Relaxed structures: C2221 BaNb2O6(001) on R-3m Cs2O(10-14)

2 cells of BaNb2O6(001) on 3 of Cs2O(10-14), with [100] along [20-2-1]; the film is strained by +3.5% and +1.8% in the plane and −1.3% along its normal. The learned potential PET-MAD placed the film on the substrate, for up to three pairs of terminations. DFT then relaxed up to 6 Å on each side of the interface, with the rest of the substrate held and the rest of the film rigid, and the same atoms of each slab alone.

The interface (16 Ba, 42 Cs, 32 Nb and 117 O atoms), relaxed in r2SCAN+rVV10:
207
Lattice="0 8.0178 0 -12.464 0 0 0 0 53.76" pbc="T T F"
Cs -10.406 0.737 7.197
Cs -6.251 0.737 7.197
Cs -2.096 0.737 7.197
Cs -10.395 4.386 7.504
Cs -6.24 4.386 7.504
Cs -2.086 4.386 7.504
O -8.333 2.345 7.872
O -4.178 2.345 7.872
O -0.023 2.345 7.872
O -10.39 5.192 10.221
O -6.236 5.192 10.221
O -2.081 5.192 10.221
Cs -8.314 7.126 10.294
Cs -4.16 7.126 10.294
Cs -0.005 7.126 10.294
Cs -12.462 3.229 10.455
Cs -8.308 3.229 10.455
Cs -4.153 3.229 10.455
Cs -10.387 5.491 13.114
Cs -6.232 5.491 13.114
Cs -2.077 5.491 13.114
Cs -10.387 1.339 13.221
Cs -6.232 1.339 13.221
Cs -2.077 1.339 13.221
O -8.309 7.424 13.167
O -4.155 7.424 13.167
O 0 7.424 13.167
Cs -8.309 7.644 15.997
Cs -4.155 7.644 15.997
Cs 0 7.644 15.997
O -10.387 1.559 16.05
O -6.232 1.559 16.05
O -2.077 1.559 16.05
Cs -8.309 3.492 16.104
Cs -4.155 3.492 16.104
Cs 0 3.492 16.104
Cs -10.387 1.779 18.88
Cs -6.232 1.779 18.88
Cs -2.077 1.779 18.88
O -8.309 3.712 18.933
O -4.155 3.712 18.933
O 0 3.712 18.933
Cs -10.387 5.645 18.986
Cs -6.232 5.645 18.986
Cs -2.077 5.645 18.986
Cs -4.278 7.809 21.481
O -1.742 6.142 21.719
Cs -4.17 3.902 21.762
Cs -8.315 3.963 21.815
Cs -12.336 4.078 21.778
O -6.202 5.765 21.833
O -10.309 6.044 21.923
Cs -12.169 7.864 22.011
Cs -7.978 7.521 22.875
O -4.033 0.977 23.843
Cs -2.596 6.384 24.289
Cs -1.932 2.138 24.418
Cs -11.15 6.221 25.8
Cs -5.399 2.123 25.924
O -7.741 7.985 26.039
Cs -11.027 2.241 26.137
O -1.188 4.556 26.292
Cs -5.506 6.243 26.272
O -1.077 7.904 26.29
O -8.193 2.295 27.49
O -3.671 4.154 27.528
O -10.046 0.064 27.647
O -3.599 0.189 27.576
Nb -8.098 0.377 27.74
O -10.028 4.341 27.71
Nb -1.678 0.307 27.938
Nb -1.82 4.033 27.885
O -1.418 2.19 27.982
O -7.89 6.02 28.101
Nb -8.113 4.188 28.284
O -6.286 0.393 28.575
O -6.227 3.844 28.6
O -0.212 4.753 28.845
O -0.108 7.79 28.908
O -11.061 2.242 29.189
O -4.729 6.191 29.216
Nb -4.492 0.335 29.406
Nb -4.529 4.409 29.449
Nb -10.739 0.458 29.48
Nb -10.925 4.441 29.459
O -4.33 2.15 29.689
O -2.598 4.382 29.815
O -2.577 7.979 29.84
O -8.851 0.452 29.868
O -10.545 6.178 29.862
O -8.775 3.988 29.989
O -11.475 0.469 31.329
O -11.515 3.962 31.295
O -5.254 4.395 31.265
Ba -7.992 6.247 31.294
Ba -1.007 6.227 31.293
O -5.219 8.009 31.265
Ba -7.183 2.127 31.404
Ba -1.705 2.142 31.358
O -8.811 0.41 32.716
O -4.335 2.224 32.703
O -8.85 3.96 32.715
O -2.579 4.419 32.716
O -10.567 6.232 32.703
O -2.618 7.969 32.715
Nb -10.741 0.005 33.064
Nb -10.819 3.989 33.115
Nb -4.509 4.014 33.064
Nb -4.588 7.998 33.115
O -11.002 2.206 33.486
O -4.77 6.215 33.486
O -6.296 0.622 33.834
O -6.296 3.817 33.831
O -0.065 4.63 33.834
O -0.064 7.826 33.831
O -1.577 2.205 34.179
O -7.809 6.213 34.179
Nb -1.798 3.981 34.547
Nb -8.03 7.989 34.547
Nb -8.102 4.008 34.595
Nb -1.871 8.017 34.595
O -3.778 0.411 34.953
O -8.245 2.221 34.965
O -3.74 3.959 34.956
O -10.01 4.42 34.953
O -2.013 6.23 34.965
O -9.972 7.968 34.956
O -1.077 0.454 36.368
Ba -10.925 2.185 36.373
Ba -5.41 2.178 36.37
O -1.077 3.925 36.378
O -7.309 4.463 36.368
Ba -11.642 6.187 36.37
Ba -4.693 6.194 36.373
O -7.309 7.934 36.378
O -3.75 0.417 37.791
O -8.264 2.15 37.782
O -3.79 3.965 37.792
O -9.982 4.426 37.791
O -2.032 6.159 37.782
O -10.022 7.974 37.792
Nb -8.094 0.359 38.143
Nb -1.861 4.368 38.143
Nb -1.785 0.387 38.192
Nb -8.017 4.396 38.192
O -1.6 2.17 38.563
O -7.832 6.178 38.563
O -6.306 0.558 38.915
O -6.31 3.755 38.921
O -0.074 4.567 38.915
O -0.078 7.764 38.921
O -11.023 2.171 39.255
O -4.791 6.18 39.255
Nb -10.807 0.395 39.624
Nb -4.575 4.404 39.624
Nb -4.5 0.37 39.674
Nb -10.732 4.379 39.674
O -8.862 0.414 40.034
O -4.355 2.155 40.044
O -8.824 3.963 40.034
O -2.63 4.423 40.034
O -10.587 6.164 40.044
O -2.592 7.972 40.034
Ba -7.198 2.196 41.446
O -11.518 3.92 41.447
Ba -0.966 6.205 41.446
O -5.286 7.929 41.447
O -11.517 0.45 41.458
Ba -1.678 2.19 41.451
O -5.285 4.459 41.458
Ba -7.91 6.199 41.451
O -2.59 0.052 42.894
O -8.805 0.346 42.885
O -8.822 4.061 42.894
O -2.574 4.355 42.885
O -4.38 2.205 42.961
O -10.612 6.214 42.961
Nb -10.692 0.042 43.193
Nb -10.723 4.008 43.209
Nb -4.46 4.051 43.193
Nb -4.491 8.016 43.209
O -10.878 2.186 43.524
O -4.646 6.195 43.524
O -6.238 0.483 43.996
O -6.231 3.95 44.047
O -0.006 4.492 43.996
O 0.001 7.959 44.047
O -1.582 2.198 44.572
O -7.814 6.207 44.572
Nb -8.03 0.039 44.896
Nb -1.798 4.048 44.896
Nb -1.848 0.056 44.953
O -8.115 2.194 45.042
Nb -8.08 4.065 44.953
O -1.883 6.203 45.042
O -9.98 0.023 45.198
O -3.784 0.294 45.216
O -3.748 4.032 45.198
O -10.016 4.303 45.216
Ba -11.629 2.097 46.001
Ba -5.524 2.131 45.998
Ba -11.756 6.14 45.998
Ba -5.397 6.106 46.001
O -7.151 0.061 46.512
O -0.919 4.07 46.512
O -0.975 0.303 46.55
O -7.207 4.311 46.55

The strained slab of C2221 BaNb2O6(001) alone (16 Ba, 32 Nb and 96 O atoms), relaxed in r2SCAN+rVV10:
144
Lattice="0 8.0178 0 -12.464 0 0 0 0 32" pbc="T T F"
O -8.178 2.178 6.505
O -1.961 6.119 6.499
O -10.069 0.035 6.62
O -3.793 0.36 6.591
O -3.837 4.081 6.591
O -10.077 4.302 6.612
O -1.713 2.179 6.93
O -7.948 6.122 6.887
Nb -8.274 0.424 7.041
Nb -2.032 3.973 7.109
Nb -8.229 4.309 7.092
Nb -2.03 7.852 7.053
O -0.206 0.005 7.687
O -6.427 0.307 7.673
O -6.435 3.813 7.753
O -0.255 4.555 7.779
O -11.028 2.256 8.24
O -4.802 6.171 8.221
Nb -4.686 0.341 8.333
Nb -10.967 0.461 8.335
Nb -4.737 4.382 8.323
Nb -10.947 4.454 8.34
O -4.497 2.109 8.746
O -10.71 6.235 8.733
O -8.849 0.518 8.812
O -8.838 4.157 8.842
O -2.641 7.816 8.814
O -2.665 4.178 8.858
O -11.54 0.413 10.249
O -11.518 4 10.243
O -5.303 7.971 10.245
Ba -1.689 2.076 10.311
Ba -7.159 2.202 10.344
O -5.302 4.405 10.255
Ba -7.897 6.211 10.302
Ba -0.943 6.117 10.371
O -4.35 2.208 11.637
O -8.865 3.944 11.649
O -10.582 6.217 11.637
O -2.633 7.953 11.649
O -8.826 0.394 11.65
O -2.594 4.403 11.65
Nb -10.834 3.973 12.048
Nb -4.524 3.998 11.998
Nb -10.756 8.007 11.998
Nb -4.602 7.982 12.048
O -11.016 2.191 12.419
O -4.784 6.199 12.419
O -6.311 0.606 12.768
O -6.31 3.801 12.765
O -0.079 4.615 12.768
O -0.078 7.81 12.765
O -1.592 2.189 13.113
O -7.824 6.198 13.113
Nb -8.117 3.992 13.528
Nb -1.812 3.965 13.481
Nb -8.044 7.974 13.481
Nb -1.885 8.001 13.528
O -3.793 0.396 13.887
O -8.26 2.206 13.899
O -3.755 3.943 13.89
O -10.025 4.405 13.887
O -2.028 6.214 13.899
O -9.986 7.952 13.89
O -1.091 0.439 15.301
Ba -10.94 2.169 15.307
Ba -5.424 2.163 15.304
O -1.091 3.909 15.312
O -7.324 4.447 15.301
Ba -11.656 6.171 15.304
Ba -4.708 6.178 15.307
O -7.324 7.918 15.312
O -3.764 0.401 16.725
O -8.279 2.134 16.716
O -3.805 3.95 16.726
O -9.996 4.41 16.725
O -2.047 6.143 16.716
O -10.037 7.958 16.726
Nb -8.108 0.343 17.077
Nb -1.799 0.372 17.126
Nb -8.031 4.38 17.126
Nb -1.876 4.352 17.077
O -1.615 2.154 17.497
O -7.847 6.163 17.497
O -6.321 0.542 17.849
O -0.089 4.551 17.849
O -6.324 3.739 17.855
O -0.092 7.748 17.855
O -11.038 2.155 18.189
O -4.806 6.164 18.189
Nb -10.822 0.379 18.558
Nb -4.515 0.354 18.608
Nb -10.747 4.363 18.608
Nb -4.59 4.388 18.558
O -8.876 0.399 18.968
O -4.37 2.14 18.977
O -8.839 3.947 18.967
O -2.644 4.407 18.968
O -10.601 6.149 18.977
O -2.607 7.956 18.967
O -11.531 0.435 20.392
Ba -7.213 2.18 20.38
Ba -1.693 2.174 20.385
O -11.533 3.905 20.381
O -5.299 4.444 20.392
Ba -7.925 6.183 20.385
Ba -0.981 6.189 20.38
O -5.301 7.913 20.381
O -2.605 0.036 21.828
O -8.82 0.33 21.819
O -8.837 4.045 21.828
O -2.588 4.339 21.819
O -4.395 2.19 21.895
O -10.627 6.199 21.895
Nb -10.706 0.027 22.127
Nb -10.738 3.992 22.143
Nb -4.474 4.036 22.127
Nb -4.505 8.001 22.143
O -10.893 2.171 22.458
O -4.661 6.179 22.458
O -6.253 0.468 22.929
O -0.021 4.476 22.929
O -6.246 3.934 22.981
O -0.014 7.943 22.981
O -1.597 2.182 23.506
O -7.829 6.191 23.506
Nb -8.045 0.024 23.83
Nb -1.813 4.032 23.83
Nb -1.863 0.041 23.887
Nb -8.095 4.05 23.887
O -8.13 2.179 23.976
O -1.898 6.188 23.976
O -9.994 0.007 24.132
O -3.798 0.279 24.15
O -3.762 4.016 24.132
O -10.03 4.287 24.15
Ba -11.644 2.081 24.935
Ba -5.539 2.115 24.932
Ba -11.771 6.124 24.932
Ba -5.412 6.09 24.935
O -7.165 0.045 25.446
O -0.933 4.054 25.446
O -0.99 0.287 25.484
O -7.221 4.296 25.484

The interface (16 Ba, 42 Cs, 32 Nb and 117 O atoms), relaxed in r2SCAN+rVV10:
207
Lattice="0 8.0178 0 -12.464 0 0 0 0 53.76" pbc="T T F"
Cs -10.406 0.737 7.182
Cs -6.251 0.737 7.182
Cs -2.096 0.737 7.182
Cs -10.395 4.386 7.489
Cs -6.24 4.386 7.489
Cs -2.086 4.386 7.489
O -8.333 2.345 7.857
O -4.178 2.345 7.857
O -0.023 2.345 7.857
O -10.39 5.192 10.207
O -6.236 5.192 10.207
O -2.081 5.192 10.207
Cs -8.314 7.126 10.28
Cs -4.16 7.126 10.28
Cs -0.005 7.126 10.28
Cs -12.462 3.229 10.44
Cs -8.308 3.229 10.44
Cs -4.153 3.229 10.44
Cs -10.387 5.491 13.099
Cs -6.232 5.491 13.099
Cs -2.077 5.491 13.099
Cs -10.387 1.339 13.206
Cs -6.232 1.339 13.206
Cs -2.077 1.339 13.206
O -8.309 7.424 13.153
O -4.155 7.424 13.153
O 0 7.424 13.153
O -10.387 1.559 16.036
O -6.232 1.559 16.036
O -2.077 1.559 16.036
Cs -8.309 7.644 15.982
Cs -4.155 7.644 15.982
Cs 0 7.644 15.982
Cs -8.309 3.492 16.089
Cs -4.155 3.492 16.089
Cs 0 3.492 16.089
Cs -10.387 1.779 18.865
Cs -6.232 1.779 18.865
Cs -2.077 1.779 18.865
O -8.309 3.712 18.918
O -4.155 3.712 18.918
O 0 3.712 18.918
Cs -10.387 5.645 18.972
Cs -6.232 5.645 18.972
Cs -2.077 5.645 18.972
Cs -8.304 7.817 21.348
Cs -8.363 3.788 21.67
Cs -12.439 4.016 21.706
O -10.271 5.746 21.739
Cs -4.324 4.077 21.94
O -1.981 6.224 21.919
O -6.382 6.022 22.123
Cs -4.327 7.933 22.215
Cs -11.805 7.812 22.316
O -9.306 0.801 23.729
Cs -8.303 6.249 24.346
Cs -1.963 5.638 24.476
Cs -1.646 1.721 24.595
O -4.25 2.109 24.551
Cs -7.443 2.207 24.825
Cs -10.792 1.571 26.195
O -0.551 7.36 26.331
O -6.735 7.783 26.329
O -0.432 3.845 26.352
Cs -4.921 5.535 26.418
Ba -4.577 1.611 26.836
Ba -11.024 5.737 27.002
O -7.517 5.445 27.719
O -1.363 1.597 27.791
O -3.126 3.745 27.792
O -3.161 7.47 27.799
O -9.352 7.634 27.817
O -9.435 3.501 27.892
Nb -1.215 3.733 28.014
Nb -7.389 7.761 28.014
Nb -1.2 7.77 28.017
O -7.33 1.692 28.131
Nb -7.536 3.732 28.439
O -0.956 5.555 28.437
O -5.631 3.691 28.741
O -5.714 7.4 28.935
O -11.869 7.829 28.887
O -11.983 3.252 29.041
O -4.032 1.565 29.521
O -10.379 5.554 29.497
Nb -10.311 3.71 29.704
Nb -3.849 3.724 29.744
Nb -10.064 7.78 29.742
Nb -3.876 7.755 29.698
O -9.965 1.603 30.028
O -3.874 5.563 29.992
O -2.013 3.439 30.099
O -8.2 7.465 30.086
O -1.976 7.73 30.073
O -8.147 3.842 30.18
Ba -1.014 5.58 31.424
Ba -0.44 1.55 31.482
O -4.682 3.364 31.515
O -10.855 7.377 31.514
O -4.639 7.811 31.542
Ba -7.242 1.513 31.582
O -10.895 3.816 31.559
Ba -6.529 5.63 31.617
O -9.925 1.597 32.935
O -1.976 3.334 32.947
O -8.169 3.793 32.948
O -3.693 5.606 32.935
O -8.208 7.343 32.947
O -1.937 7.801 32.948
Nb -10.099 3.388 33.296
Nb -3.945 3.362 33.346
Nb -10.177 7.371 33.346
Nb -3.867 7.396 33.296
O -4.128 1.58 33.717
O -10.36 5.589 33.717
O -11.885 3.191 34.063
O -5.654 4.004 34.066
O -5.653 7.2 34.063
O -11.886 8.013 34.066
O -7.167 1.578 34.411
O -0.935 5.587 34.411
Nb -7.387 3.354 34.779
Nb -1.228 3.381 34.826
Nb -7.46 7.39 34.826
Nb -1.155 7.363 34.779
O -1.371 1.595 35.196
O -9.33 3.332 35.188
O -3.136 3.794 35.185
O -7.603 5.604 35.196
O -3.098 7.341 35.188
O -9.368 7.803 35.185
Ba -10.999 1.552 36.602
Ba -4.051 1.559 36.604
O -6.667 3.299 36.609
O -0.435 3.837 36.599
Ba -10.283 5.567 36.604
Ba -4.767 5.561 36.602
O -0.435 7.308 36.609
O -6.667 7.846 36.599
O -1.39 1.523 38.013
O -9.38 3.339 38.024
O -3.108 3.8 38.023
O -7.622 5.532 38.013
O -3.148 7.348 38.024
O -9.34 7.808 38.023
Nb -7.451 3.741 38.375
Nb -1.143 3.77 38.424
Nb -7.375 7.779 38.424
Nb -1.219 7.75 38.375
O -7.19 1.543 38.795
O -0.958 5.552 38.795
O -5.664 3.941 39.147
O -11.896 7.95 39.147
O -11.899 3.129 39.153
O -5.667 7.138 39.153
O -4.149 1.544 39.487
O -10.381 5.553 39.487
Nb -10.165 3.777 39.855
Nb -3.858 3.752 39.906
Nb -10.09 7.761 39.906
Nb -3.933 7.786 39.855
O -9.945 1.529 40.275
O -1.95 3.337 40.265
O -8.22 3.797 40.266
O -3.713 5.538 40.275
O -8.182 7.346 40.265
O -1.988 7.806 40.266
Ba -7.338 1.583 41.595
Ba -1.107 5.592 41.595
Ba -0.324 1.56 41.716
O -4.596 3.29 41.677
O -10.866 3.814 41.673
Ba -6.556 5.569 41.716
O -10.828 7.298 41.677
O -4.634 7.823 41.673
O -9.852 1.606 43.089
O -3.62 5.615 43.089
O -1.983 3.188 43.168
O -8.191 3.887 43.192
O -8.215 7.197 43.168
O -1.959 7.896 43.192
Nb -3.966 3.255 43.538
Nb -10.12 3.382 43.459
Nb -10.198 7.264 43.538
Nb -3.888 7.391 43.459
O -4.205 1.5 43.823
O -10.437 5.508 43.823
O -11.945 3.083 44.167
O -5.695 3.982 44.175
O -5.713 7.092 44.167
O -11.927 7.99 44.175
O -6.991 1.538 44.972
Nb -7.437 3.373 45.032
Nb -1.219 3.71 44.987
O -0.759 5.546 44.972
Nb -1.205 7.382 45.032
Nb -7.451 7.719 44.987
O -9.354 3.228 45.341
O -3.149 3.855 45.294
O -3.122 7.237 45.341
O -9.381 7.864 45.294
Ba -11.113 1.524 46.342
Ba -4.881 5.532 46.342
O -0.817 2.928 46.516
O -7.049 6.936 46.516
O -0.745 0.066 46.586
O -6.977 4.075 46.586

The strained slab of C2221 BaNb2O6(001) alone (16 Ba, 32 Nb and 96 O atoms), relaxed in r2SCAN+rVV10:
144
Lattice="0 8.0178 0 -12.464 0 0 0 0 33.6" pbc="T T F"
O -0.533 3.885 6.685
O -6.769 7.896 6.685
Ba -4.821 1.587 7.288
Ba -11.05 5.595 7.285
O -1.341 1.464 7.918
O -7.574 5.474 7.92
O -3.215 3.639 8.093
O -9.45 7.649 8.094
Nb -1.286 3.324 8.189
O -9.498 3.624 8.24
Nb -7.519 7.335 8.19
O -3.266 7.632 8.241
O -7.265 1.85 8.449
O -1.028 5.862 8.444
Nb -7.574 3.627 8.778
Nb -1.342 7.636 8.778
O -5.716 3.934 9.222
O -11.951 7.948 9.229
O -12.07 3.422 9.308
O -5.838 7.436 9.307
O -4.208 1.617 9.832
O -10.444 5.626 9.83
Nb -10.368 3.777 10.009
Nb -3.857 3.842 10.007
Nb -4.136 7.786 10.009
Nb -10.09 7.852 10.008
O -10.041 1.662 10.338
O -2.018 3.472 10.344
O -3.813 5.671 10.337
O -8.251 7.478 10.345
O -8.237 3.776 10.52
O -2.006 7.782 10.52
O -4.633 3.428 11.826
O -10.865 7.436 11.826
Ba -7.282 1.508 11.864
Ba -0.367 1.576 11.936
O -10.967 3.846 11.894
Ba -1.047 5.517 11.866
Ba -6.597 5.585 11.939
O -4.736 7.854 11.894
O -9.961 1.623 13.253
O -2.012 3.36 13.265
O -8.205 3.818 13.266
O -3.729 5.632 13.253
O -8.244 7.369 13.265
O -1.973 7.827 13.266
Nb -10.135 3.413 13.614
Nb -3.903 7.422 13.614
Nb -3.982 3.388 13.664
Nb -10.214 7.397 13.664
O -4.164 1.606 14.035
O -10.396 5.615 14.035
O -11.923 0.021 14.383
O -11.922 3.217 14.381
O -5.691 4.03 14.383
O -5.69 7.226 14.381
O -7.203 1.604 14.729
O -0.971 5.613 14.729
Nb -7.424 3.38 15.097
Nb -1.265 3.407 15.144
Nb -7.497 7.416 15.144
Nb -1.192 7.389 15.097
O -1.407 1.621 15.514
O -9.366 3.358 15.506
O -3.172 3.82 15.503
O -7.639 5.63 15.514
O -3.134 7.367 15.506
O -9.404 7.829 15.503
Ba -11.036 1.578 16.92
Ba -4.087 1.584 16.922
O -6.703 3.324 16.927
O -0.471 3.862 16.917
Ba -10.319 5.593 16.922
Ba -4.804 5.587 16.92
O -0.471 7.333 16.927
O -6.703 7.871 16.917
O -1.426 1.549 18.331
O -9.416 3.365 18.342
O -3.144 3.825 18.341
O -7.658 5.558 18.331
O -3.184 7.374 18.342
O -9.376 7.834 18.341
Nb -7.488 3.767 18.693
Nb -1.179 3.796 18.742
Nb -7.411 7.805 18.742
Nb -1.256 7.776 18.693
O -7.226 1.569 19.113
O -0.994 5.578 19.113
O -11.936 3.155 19.471
O -5.7 3.967 19.465
O -5.704 7.163 19.471
O -11.932 7.975 19.465
O -4.185 1.57 19.805
O -10.417 5.579 19.805
Nb -10.201 3.803 20.173
Nb -3.894 3.778 20.224
Nb -10.126 7.787 20.224
Nb -3.969 7.812 20.173
O -9.981 1.555 20.593
O -1.986 3.363 20.583
O -8.256 3.823 20.584
O -3.749 5.564 20.593
O -8.219 7.372 20.583
O -2.024 7.832 20.584
Ba -7.375 1.609 21.913
Ba -1.143 5.618 21.913
Ba -0.361 1.585 22.034
O -4.633 3.315 21.995
O -10.902 3.84 21.991
Ba -6.593 5.594 22.034
O -10.864 7.324 21.995
O -4.67 7.848 21.991
O -9.888 1.632 23.407
O -3.656 5.641 23.407
O -2.019 3.214 23.486
O -8.227 3.913 23.51
O -8.251 7.222 23.486
O -1.995 7.922 23.51
Nb -10.156 3.408 23.777
Nb -3.924 7.416 23.777
Nb -4.002 3.281 23.856
Nb -10.234 7.29 23.856
O -4.241 1.525 24.141
O -10.473 5.534 24.141
O -11.982 3.109 24.485
O -5.732 4.007 24.493
O -5.75 7.118 24.485
O -11.964 8.016 24.493
O -7.027 1.563 25.29
Nb -1.255 3.736 25.305
O -0.795 5.572 25.29
Nb -7.487 7.745 25.305
Nb -7.474 3.399 25.351
Nb -1.242 7.408 25.351
O -3.186 3.881 25.612
O -9.418 7.89 25.612
O -9.39 3.254 25.659
O -3.158 7.263 25.659
Ba -11.149 1.549 26.66
Ba -4.917 5.558 26.66
O -0.853 2.953 26.834
O -7.085 6.962 26.834
O -0.782 0.092 26.904
O -7.013 4.101 26.904

The interface (16 Ba, 42 Cs, 32 Nb and 117 O atoms), relaxed in r2SCAN+rVV10:
207
Lattice="0 8.0178 0 -12.464 0 0 0 0 53.76" pbc="T T F"
Cs -10.406 0.737 6.832
Cs -6.251 0.737 6.832
Cs -2.096 0.737 6.832
Cs -10.395 4.386 7.139
Cs -6.24 4.386 7.139
Cs -2.086 4.386 7.139
O -8.333 2.345 7.507
O -4.178 2.345 7.507
O -0.023 2.345 7.507
O -10.39 5.192 9.856
O -6.236 5.192 9.856
O -2.081 5.192 9.856
Cs -8.314 7.126 9.929
Cs -4.16 7.126 9.929
Cs -0.005 7.126 9.929
Cs -12.462 3.229 10.09
Cs -8.308 3.229 10.09
Cs -4.153 3.229 10.09
Cs -10.387 5.491 12.749
Cs -6.232 5.491 12.749
Cs -2.077 5.491 12.749
O -8.309 7.424 12.803
O -4.155 7.424 12.803
O 0 7.424 12.803
Cs -10.387 1.339 12.856
Cs -6.232 1.339 12.856
Cs -2.077 1.339 12.856
Cs -8.309 7.644 15.632
Cs -4.155 7.644 15.632
Cs 0 7.644 15.632
O -10.387 1.559 15.685
O -6.232 1.559 15.685
O -2.077 1.559 15.685
Cs -8.309 3.492 15.739
Cs -4.155 3.492 15.739
Cs 0 3.492 15.739
Cs -10.387 1.779 18.515
Cs -6.232 1.779 18.515
Cs -2.077 1.779 18.515
O -8.309 3.712 18.568
O -4.155 3.712 18.568
O 0 3.712 18.568
Cs -10.387 5.645 18.622
Cs -6.232 5.645 18.622
Cs -2.077 5.645 18.622
Cs -0.13 7.864 21.107
Cs -0.034 3.886 21.33
Cs -4.115 3.925 21.424
O -10.601 5.922 21.362
O -2.196 5.958 21.434
Cs -8.396 4.152 21.456
O -6.086 5.931 21.543
Cs -4.131 7.688 21.799
Cs -8.943 7.929 22.135
O -11.47 1.043 23.427
Cs -11.546 6.274 24.069
Cs -6.304 5.757 24.405
Cs -0.793 2.224 24.525
Cs -6.566 1.561 24.573
O -8.691 6.97 24.843
Cs -9.773 1.55 25.969
O -5.369 3.52 26.349
O -11.506 4.014 26.299
O -5.181 0.056 26.393
Cs -3.094 5.875 26.454
Ba -9.312 5.871 26.859
Ba -3.371 1.964 27.125
O -12.232 1.694 27.627
O -7.897 0.01 27.836
O -7.927 3.701 27.823
O -1.619 3.856 27.818
O -6.083 5.836 27.842
Nb -12.121 3.589 27.939
O -1.718 7.882 27.901
Nb -5.978 3.98 28.045
O -12.025 6.062 27.99
Nb -5.994 7.955 28.062
Nb -12.267 7.821 28.439
O -5.739 1.769 28.481
O -10.4 0.088 28.839
O -10.472 3.631 28.949
O -4.135 4.014 28.861
O -4.225 7.546 29.03
O -8.827 5.837 29.513
O -2.602 1.808 29.588
Nb -8.642 4.01 29.707
Nb -8.607 0.008 29.763
Nb -2.321 4.011 29.756
Nb -2.564 7.977 29.754
O -2.276 5.854 29.991
O -8.563 1.827 30.072
O -0.461 3.687 30.07
O -6.734 3.996 30.084
O -6.757 7.673 30.111
O -0.435 7.919 30.196
Ba -5.802 1.817 31.44
O -3.131 3.639 31.526
Ba -5.186 5.803 31.51
O -9.432 7.618 31.535
O -3.207 0.044 31.583
Ba -11.292 1.822 31.624
O -9.399 4.056 31.559
Ba -11.924 5.721 31.618
O -0.461 0.025 32.966
O -8.449 1.838 32.952
O -0.5 3.575 32.964
O -6.693 4.034 32.966
O -2.217 5.847 32.952
O -6.732 7.584 32.964
Nb -8.623 3.629 33.313
Nb -2.391 7.638 33.313
Nb -2.469 3.604 33.364
Nb -8.701 7.613 33.364
O -2.651 1.821 33.735
O -8.883 5.83 33.735
O -10.41 0.236 34.083
O -10.409 3.432 34.081
O -4.178 4.245 34.083
O -4.177 7.441 34.081
O -5.691 1.819 34.428
O -11.923 5.828 34.428
Nb -12.216 3.623 34.844
Nb -5.911 3.595 34.796
Nb -12.143 7.604 34.796
Nb -5.984 7.632 34.844
O -7.892 0.026 35.203
O -12.359 1.836 35.214
O -7.854 3.574 35.205
O -1.66 4.035 35.203
O -6.127 5.845 35.214
O -1.622 7.582 35.205
O -5.191 0.069 36.617
Ba -9.523 1.793 36.619
Ba -2.575 1.8 36.622
O -5.191 3.54 36.627
O -11.423 4.078 36.617
Ba -8.807 5.809 36.622
Ba -3.291 5.802 36.619
O -11.423 7.549 36.627
O -7.863 0.032 38.04
O -12.378 1.765 38.031
O -7.904 3.58 38.041
O -1.632 4.041 38.04
O -6.146 5.774 38.031
O -1.672 7.589 38.041
Nb -5.899 0.002 38.442
Nb -12.13 4.011 38.442
Nb -5.975 3.983 38.392
Nb -12.207 7.992 38.392
O -5.714 1.784 38.812
O -11.946 5.793 38.812
O -10.42 0.173 39.164
O -10.423 3.37 39.17
O -4.188 4.182 39.164
O -4.191 7.379 39.17
O -2.673 1.786 39.504
O -8.905 5.795 39.504
Nb -2.457 0.009 39.873
Nb -8.689 4.018 39.873
Nb -2.382 3.994 39.924
Nb -8.614 8.002 39.924
O -0.511 0.029 40.283
O -8.469 1.77 40.293
O -0.474 3.578 40.283
O -6.744 4.038 40.283
O -2.237 5.779 40.293
O -6.706 7.587 40.283
Ba -11.277 1.833 41.619
Ba -5.045 5.842 41.619
O -3.184 0.027 41.678
Ba -5.798 1.747 41.709
O -3.127 3.6 41.722
O -9.416 4.036 41.678
Ba -12.03 5.756 41.709
O -9.359 7.609 41.722
O -6.562 3.98 43.035
O -0.33 7.989 43.035
O -8.439 1.867 43.2
O -0.454 3.606 43.164
O -2.207 5.876 43.2
O -6.686 7.614 43.164
Nb -2.31 3.554 43.523
Nb -8.733 3.673 43.514
Nb -8.542 7.563 43.523
Nb -2.501 7.682 43.514
O -2.52 1.757 43.685
O -8.752 5.766 43.685
O -10.429 3.444 44.229
O -4.197 7.453 44.229
O -10.27 0.143 44.41
O -4.038 4.152 44.41
Nb -5.926 3.737 44.756
Nb -12.158 7.746 44.756
O -5.696 1.916 44.887
O -11.928 5.925 44.887
Nb -12.164 3.625 45.332
O -7.832 3.638 45.309
Nb -5.932 7.634 45.332
O -1.6 7.647 45.309
O -12.12 1.677 45.491
O -1.577 3.977 45.466
O -5.888 5.685 45.491
O -7.809 7.986 45.466
Ba -9.454 1.837 46.285
Ba -3.221 5.846 46.285
O -11.317 3.865 46.86
O -5.085 7.874 46.86
